Relaxed surfaces of CuAlS2 (I-42d)

Miller indices refer to the conventional cell with roughly a = 5.3 Å, c = 10.5 Å. A slab's termination, or an adsorbate's site, needn't be the most stable one. Unless it was free, the lattice is the bulk crystal's, which may come from another functional.

A (102) slab (12 Al, 12 Cu and 24 S atoms), relaxed in r2SCAN:
48
Lattice="5.2951 0 0 0 14.8969 0 0 0 23.501" pbc="T T F"
S 3.949 1.84 6.727
S 4.083 5.519 6.891
S 3.894 13.012 6.948
S 3.983 9.197 7.138
Cu 4.927 0.002 7.566
Al 4.872 3.548 7.609
Cu 4.93 11.194 7.64
Al 4.91 7.335 7.835
Cu 2.998 1.816 8.783
Cu 2.824 5.506 8.835
Al 2.773 13.053 8.814
S 1.422 0.015 8.956
S 1.354 3.663 8.973
S 1.497 7.404 8.98
Al 2.691 9.392 8.966
S 1.409 11.2 8.991
Cu 0.042 7.419 10.747
S 4.058 1.82 10.84
S 4.066 5.476 10.805
S 3.973 9.265 10.837
Cu 0.013 11.16 10.821
S 3.981 13.044 10.787
Al 0.069 14.823 10.758
Al 0.103 3.632 10.861
Al 2.751 5.578 12.64
S 1.418 3.734 12.696
S 1.411 7.39 12.661
Al 2.716 9.284 12.743
S 1.333 11.064 12.714
Cu 2.66 12.947 12.68
S 1.325 14.842 12.664
Cu 2.689 1.792 12.754
S 4.144 1.807 14.521
S 4.001 5.548 14.528
S 4.07 9.196 14.545
S 4.057 12.907 14.511
Al 0.043 14.715 14.536
Cu 0.176 3.704 14.666
Cu 0.351 7.395 14.718
Al 0.125 11.055 14.687
Al 2.263 1.876 15.666
Al 2.225 5.662 15.892
Cu 2.279 9.209 15.936
Cu 2.283 12.913 15.861
S 1.336 0.013 16.363
S 1.436 3.692 16.61
S 1.247 11.095 16.553
S 1.302 7.37 16.774

A (211) slab (10 Al, 10 Cu and 20 S atoms), relaxed in r2SCAN with the first 16 atoms held:
40
Lattice="6.439 0 0 -0.0925 9.8756 0 0 0 25.4159" pbc="T T F"
Al 1.042 2.109 10.535
S 5.342 2.804 10.792
Al 6.346 8.456 11.112
S 4.207 9.132 11.417
Cu 5.304 4.928 11.69
S 3.135 5.642 12.01
Cu 4.262 1.399 12.267
S 2.093 2.133 12.54
Al 3.127 7.746 12.844
S 0.988 8.441 13.101
Al 2.085 4.218 13.422
S 6.385 4.893 13.726
Cu 1.042 0.689 13.999
S 5.312 1.404 14.32
Cu 6.346 7.037 14.577
S 4.178 7.77 14.85
S 5.116 4.335 7.305
S 4.121 0.788 7.545
Cu 0.648 3.855 7.938
S 3.024 7.19 8.264
Cu 5.942 0.277 8.485
Al 4.362 2.651 8.675
Al 4.747 6.026 8.727
S 2.275 3.486 9.239
Cu 3.429 9.224 9.228
Cu 2.278 5.758 9.833
S 1.103 9.85 9.76
S -0.034 6.375 10.208
Al 5.329 3.48 15.187
S 3.2 4.257 15.386
Al 4.212 9.848 15.782
S 2.163 0.684 16.074
Cu 1.76 2.873 16.371
Cu 3.436 6.299 16.54
S 1.095 6.94 16.634
Al 0.611 9.074 16.849
S 6.259 3.54 17.217
Al 5.836 5.72 17.553
S 5.257 9.85 17.717
S 4.158 6.34 18.644
